Relaxed structures: P-6m2 TaN(11-20) on I-42d AgAlTe2(101)

6 cells of TaN(11-20) on 2 of AgAlTe2(101), with [1-102] along [11-1]; the film is strained by +0.8% and −2.5% in the plane and +0.6% along its normal. The learned potential PET-MAD placed the film on the substrate, for up to three pairs of terminations. DFT then relaxed up to 6 Å on each side of the interface, with the rest of the substrate held and the rest of the film rigid, and the same atoms of each slab alone.

The interface (16 Ag, 16 Al, 48 N, 48 Ta and 32 Te atoms), relaxed in r2SCAN+rVV10:
160
Lattice="-3.1689 6.7986 0 -9.5066 -6.7986 0 0 0 46.08" pbc="T T F"
Te -5.392 -2.876 6.555
Te -2.223 3.923 6.555
Ag -9.743 -4.374 7.373
Ag -6.574 2.425 7.373
Ag -9.886 -1.518 8.025
Ag -3.548 -1.518 8.025
Te -10.927 1.103 8.485
Te -4.589 1.103 8.485
Al -6.248 -3.535 8.902
Al -3.079 3.264 8.902
Te -7.747 -1.505 9.725
Te -4.579 5.293 9.725
Al -9.491 -6.187 10.404
Al -6.322 0.611 10.404
Te -7.912 2.606 10.975
Te -1.575 2.606 10.975
Ag -9.507 -2.064 11.807
Ag -3.169 -2.064 11.807
Te -11.22 0.005 12.508
Te -4.882 0.005 12.508
Ag -9.507 2.074 13.209
Ag -3.169 2.074 13.209
Te -7.922 -2.596 14.023
Te -4.753 4.203 14.023
Al -6.338 -0.587 14.61
Al -3.169 6.212 14.61
Te -7.794 1.482 15.311
Te -1.456 1.482 15.311
Al -9.507 -3.247 16.012
Al -6.338 3.551 16.012
Te -11.091 -1.238 16.599
Te -4.753 -1.238 16.599
Ag -9.507 0.89 17.414
Ag -3.169 0.89 17.414
Te -8.051 -3.839 18.115
Te -4.882 2.959 18.115
Ag -6.338 -1.77 18.816
Ag -3.169 5.028 18.816
Te -7.922 0.359 19.63
Te -1.584 0.359 19.63
Al -9.507 -4.431 20.217
Al -6.338 2.368 20.217
Te -10.963 -2.362 20.918
Te -4.625 -2.362 20.918
Al -9.507 -0.293 21.619
Al -3.169 -0.293 21.619
Te -7.922 -5.083 22.206
Te -4.753 1.716 22.206
Ag -6.244 -3.052 23.045
Ag -3.231 3.915 23.051
Te -7.897 -0.886 23.607
Te -1.78 -0.801 23.733
Ag -9.444 -5.595 24.532
Ag -6.116 1.147 24.549
Te -7.756 3.245 25.221
Al -9.53 -1.698 25.438
Te -1.786 3.168 25.358
Al -3.269 -1.396 25.866
Te -10.667 0.395 26.444
Te -4.708 0.544 26.922
Te -8.164 -3.141 27.187
Te -4.222 5.654 27.271
Al -8.871 2.136 27.388
Al -1.787 3.813 28.037
Ta -11.764 -0.546 29.3
Ta -1.745 0.591 29.33
Ta -4.46 1.773 29.339
N -2.448 2.578 29.321
Ta -6.475 -2.774 29.381
Ta -9.168 -1.669 29.372
Ta -7.058 2.9 29.394
N -9.362 -5.401 29.462
N -4.559 -1.993 29.488
N -7.193 -0.831 29.507
N -9.833 0.253 29.515
N -5.12 3.649 29.505
Ta -7.621 -5.15 30.748
Ta -10.237 -3.999 30.758
N -8.231 -3.059 30.779
N -10.868 -1.914 30.806
Ta -2.849 -1.717 30.768
Ta -5.493 -0.599 30.775
N -3.46 0.361 30.758
Ta -8.138 0.529 30.754
N -6.103 1.476 30.78
N -8.762 2.619 30.806
Ta -3.387 3.95 30.765
N -3.992 6.014 30.764
N -9.275 -5.3 32.263
Ta -6.555 -2.86 32.273
N -4.521 -1.897 32.278
Ta -9.194 -1.727 32.269
N -7.163 -0.765 32.278
Ta -11.83 -0.591 32.264
N -9.812 0.366 32.278
Ta -1.796 0.541 32.254
Ta -4.43 1.677 32.261
N -2.414 2.632 32.252
Ta -7.083 2.807 32.271
N -5.047 3.771 32.273
Ta -7.608 -5.123 33.732
Ta -10.249 -3.991 33.729
N -8.227 -3.045 33.744
N -10.866 -1.911 33.743
Ta -2.851 -1.719 33.733
Ta -5.492 -0.586 33.734
N -3.469 0.36 33.737
Ta -8.135 0.545 33.733
N -6.109 1.493 33.739
N -8.752 2.624 33.743
Ta -3.381 3.943 33.728
N -3.999 6.025 33.738
N -9.281 -5.311 35.213
Ta -6.55 -2.851 35.219
N -4.527 -1.911 35.213
Ta -9.19 -1.718 35.219
N -7.168 -0.778 35.213
Ta -11.831 -0.585 35.219
N -9.809 0.355 35.213
Ta -1.796 0.548 35.219
Ta -4.437 1.681 35.219
N -2.415 2.621 35.213
Ta -7.078 2.814 35.219
N -5.055 3.754 35.213
Ta -7.604 -5.116 36.678
Ta -10.245 -3.982 36.678
N -8.219 -3.035 36.662
N -10.859 -1.902 36.662
Ta -2.85 -1.716 36.678
Ta -5.491 -0.583 36.678
N -3.465 0.364 36.662
Ta -8.132 0.55 36.678
N -6.106 1.497 36.662
N -8.747 2.63 36.662
Ta -3.379 3.949 36.678
N -3.994 6.029 36.662
N -9.27 -5.3 38.173
Ta -6.555 -2.86 38.197
N -4.516 -1.9 38.173
Ta -9.195 -1.727 38.197
N -7.157 -0.767 38.173
Ta -11.836 -0.594 38.197
N -9.798 0.366 38.173
Ta -1.802 0.539 38.197
Ta -4.442 1.672 38.197
N -2.404 2.632 38.173
Ta -7.083 2.806 38.197
N -5.045 3.765 38.173
Ta -7.54 -5.02 39.543
Ta -10.18 -3.887 39.543
N -8.258 -3.107 39.492
N -10.898 -1.974 39.492
Ta -2.786 -1.621 39.543
Ta -5.427 -0.488 39.543
N -3.504 0.292 39.492
Ta -8.068 0.645 39.543
N -6.145 1.425 39.492
N -8.786 2.558 39.492
Ta -3.314 4.044 39.543
N -4.032 5.958 39.492

The strained slab of P-6m2 TaN(11-20) alone (48 N and 48 Ta atoms), relaxed in r2SCAN+rVV10:
96
Lattice="-3.1689 6.7986 0 -9.5066 -6.7986 0 0 0 24" pbc="T T F"
Ta -6.506 -2.805 6.913
Ta -9.147 -1.672 6.913
Ta -11.787 -0.539 6.913
Ta -1.753 0.594 6.913
Ta -4.393 1.727 6.913
Ta -7.034 2.86 6.913
N -9.339 -5.434 6.979
N -4.586 -2.035 6.979
N -7.227 -0.902 6.979
N -9.867 0.231 6.979
N -2.473 2.497 6.979
N -5.114 3.63 6.979
Ta -7.62 -5.166 8.286
Ta -10.26 -4.033 8.287
N -8.233 -3.092 8.292
N -10.874 -1.959 8.292
Ta -2.866 -1.767 8.287
Ta -5.507 -0.634 8.287
N -3.48 0.308 8.292
Ta -8.148 0.5 8.287
N -6.12 1.441 8.292
N -8.761 2.574 8.292
Ta -3.394 3.899 8.287
N -4.008 5.973 8.292
N -9.283 -5.33 9.794
Ta -6.557 -2.887 9.786
N -4.53 -1.93 9.794
Ta -9.198 -1.754 9.786
N -7.171 -0.797 9.794
Ta -11.839 -0.621 9.786
N -9.812 0.336 9.794
Ta -1.804 0.512 9.786
Ta -4.445 1.645 9.786
N -2.417 2.602 9.794
Ta -7.085 2.778 9.786
N -5.058 3.735 9.794
Ta -7.611 -5.15 11.255
Ta -10.251 -4.016 11.255
N -8.23 -3.07 11.262
N -10.871 -1.937 11.262
Ta -2.857 -1.75 11.255
Ta -5.498 -0.617 11.255
N -3.477 0.329 11.262
Ta -8.139 0.516 11.255
N -6.117 1.462 11.262
N -8.758 2.595 11.262
Ta -3.386 3.915 11.255
N -4.005 5.994 11.262
N -9.286 -5.341 12.736
Ta -6.555 -2.882 12.742
N -4.533 -1.942 12.736
Ta -9.196 -1.749 12.742
N -7.174 -0.809 12.736
Ta -11.837 -0.616 12.742
N -9.814 0.324 12.736
Ta -1.802 0.517 12.742
Ta -4.442 1.65 12.742
N -2.42 2.59 12.736
Ta -7.083 2.784 12.742
N -5.061 3.723 12.736
Ta -7.609 -5.146 14.201
Ta -10.25 -4.013 14.201
N -8.224 -3.066 14.185
N -10.865 -1.933 14.185
Ta -2.856 -1.747 14.201
Ta -5.497 -0.614 14.201
N -3.471 0.333 14.185
Ta -8.137 0.519 14.201
N -6.112 1.466 14.185
N -8.752 2.599 14.185
Ta -3.384 3.918 14.201
N -3.999 5.999 14.185
N -9.275 -5.33 15.696
Ta -6.56 -2.891 15.72
N -4.522 -1.931 15.696
Ta -9.201 -1.758 15.72
N -7.163 -0.798 15.696
Ta -11.842 -0.624 15.72
N -9.803 0.335 15.696
Ta -1.807 0.509 15.72
Ta -4.448 1.642 15.72
N -2.409 2.601 15.696
Ta -7.089 2.775 15.72
N -5.05 3.734 15.696
N -8.263 -3.138 17.015
N -10.904 -2.005 17.015
N -3.51 0.262 17.015
N -6.151 1.395 17.015
N -8.791 2.528 17.015
N -4.038 5.927 17.015
Ta -7.545 -5.051 17.066
Ta -10.186 -3.918 17.066
Ta -2.792 -1.652 17.066
Ta -5.433 -0.519 17.066
Ta -8.073 0.614 17.066
Ta -3.32 4.014 17.066

The interface (16 Ag, 16 Al, 48 N, 48 Ta and 32 Te atoms), relaxed in r2SCAN+rVV10:
160
Lattice="-3.1689 6.7986 0 -9.5066 -6.7986 0 0 0 46.08" pbc="T T F"
Te -11.02 1.178 6.582
Te -4.682 1.178 6.582
Te -7.873 -1.415 7.54
Te -4.704 5.383 7.54
Al -6.754 -3.708 7.834
Al -3.585 3.091 7.834
Al -9.503 -6.289 8.458
Al -6.334 0.51 8.458
Te -7.792 2.64 9.188
Te -1.454 2.64 9.188
Ag -9.36 -1.937 9.836
Ag -3.022 -1.937 9.836
Te -11.242 -0.021 10.608
Te -4.904 -0.021 10.608
Ag -9.527 2.061 11.287
Ag -3.189 2.061 11.287
Te -7.922 -2.596 12.13
Te -4.753 4.203 12.13
Al -6.338 -0.587 12.717
Al -3.169 6.212 12.717
Te -7.794 1.482 13.418
Te -1.456 1.482 13.418
Al -9.507 -3.247 14.119
Al -6.338 3.551 14.119
Te -11.091 -1.238 14.706
Te -4.753 -1.238 14.706
Ag -9.507 0.89 15.521
Ag -3.169 0.89 15.521
Te -8.051 -3.839 16.222
Te -4.882 2.959 16.222
Ag -6.338 -1.77 16.922
Ag -3.169 5.028 16.922
Te -7.922 0.359 17.737
Te -1.584 0.359 17.737
Al -9.507 -4.431 18.324
Al -6.338 2.368 18.324
Te -10.963 -2.362 19.025
Te -4.625 -2.362 19.025
Al -9.507 -0.293 19.726
Al -3.169 -0.293 19.726
Te -7.922 -5.083 20.313
Te -4.753 1.716 20.313
Ag -6.338 -2.954 21.128
Ag -3.169 3.845 21.128
Te -8.051 -0.885 21.829
Te -1.713 -0.885 21.829
Ag -9.507 -5.615 22.53
Ag -6.338 1.184 22.53
Te -11.038 -3.437 23.282
Te -7.926 3.279 23.259
Al -3.173 -1.547 23.885
Al -9.466 -1.409 24.025
Te -4.819 0.355 24.68
Te -10.947 0.633 24.73
Al -3.313 2.465 25
Al -6.302 -4.023 25.298
Te -4.728 4.496 25.792
Te -7.854 -2.048 26.095
Te -1.585 1.576 26.754
Ag -12.152 -0.739 27.066
Ag -5.218 0.937 27.443
Te -7.992 2.241 27.379
Ag -10.154 -2.67 27.73
Ag -2.807 -0.669 27.819
Ta -3.242 1.853 29.343
Ta -5.392 -2.689 29.387
Ta -8.043 -1.592 29.377
Ta -10.643 -0.422 29.422
Ta -0.546 0.708 29.361
Ta -5.864 2.908 29.359
N -8.158 -5.272 29.505
N -3.437 -1.932 29.465
N -6.081 -0.797 29.469
N -8.721 0.294 29.549
N -3.951 3.735 29.497
N -1.267 2.68 29.564
Ta -9.093 -3.913 30.819
N -7.069 -2.978 30.8
Ta -4.348 -0.495 30.767
N -2.318 0.439 30.795
Ta -6.992 0.601 30.788
N -4.956 1.568 30.805
Ta -9.619 1.75 30.808
N -7.588 2.687 30.789
Ta -2.238 4.019 30.809
Ta -4.87 5.151 30.766
N -2.852 6.104 30.802
N -9.719 -1.834 30.851
N -8.12 -5.215 32.308
Ta -5.391 -2.772 32.283
N -3.372 -1.81 32.27
Ta -8.039 -1.643 32.296
N -6.004 -0.681 32.284
Ta -10.683 -0.506 32.311
N -8.651 0.452 32.303
Ta -0.65 0.624 32.288
Ta -3.287 1.759 32.286
N -1.268 2.72 32.312
Ta -5.927 2.892 32.282
N -3.903 3.855 32.29
Ta -9.094 -3.903 33.768
N -7.068 -2.956 33.766
N -9.712 -1.825 33.775
Ta -4.34 -0.504 33.751
N -2.321 0.441 33.763
Ta -6.979 0.629 33.757
N -4.958 1.575 33.761
Ta -9.619 1.764 33.764
N -7.597 2.71 33.762
Ta -2.232 4.029 33.765
Ta -4.872 5.161 33.753
N -2.854 6.109 33.767
N -8.128 -5.226 35.24
Ta -5.397 -2.766 35.245
N -3.375 -1.826 35.24
Ta -8.038 -1.633 35.245
N -6.015 -0.693 35.24
Ta -10.678 -0.5 35.245
N -8.656 0.44 35.24
Ta -0.644 0.633 35.245
Ta -3.284 1.766 35.245
N -1.262 2.706 35.24
Ta -5.925 2.899 35.245
N -3.903 3.839 35.24
Ta -9.092 -3.897 36.704
N -7.066 -2.95 36.689
N -9.707 -1.817 36.689
N -12.348 -0.684 36.689
Ta -4.339 -0.498 36.704
N -2.313 0.449 36.689
Ta -6.979 0.635 36.704
N -4.954 1.582 36.689
Ta -9.62 1.768 36.704
N -7.594 2.715 36.689
Ta -2.226 4.034 36.704
Ta -4.867 5.167 36.704
N -8.117 -5.215 38.2
N -10.758 -4.081 38.2
Ta -5.402 -2.775 38.224
N -3.364 -1.815 38.2
Ta -8.043 -1.642 38.224
N -6.004 -0.682 38.2
Ta -10.684 -0.509 38.224
N -8.645 0.451 38.2
Ta -0.649 0.624 38.224
Ta -3.29 1.757 38.224
Ta -5.93 2.891 38.224
N -3.892 3.85 38.2
N -7.105 -3.022 39.519
N -9.746 -1.889 39.519
N -2.352 0.377 39.519
N -4.992 1.51 39.519
N -7.633 2.644 39.519
N -2.88 6.043 39.519
Ta -9.028 -3.802 39.57
Ta -4.274 -0.403 39.57
Ta -6.915 0.73 39.57
Ta -9.556 1.863 39.57
Ta -2.162 4.13 39.57
Ta -4.802 5.263 39.57
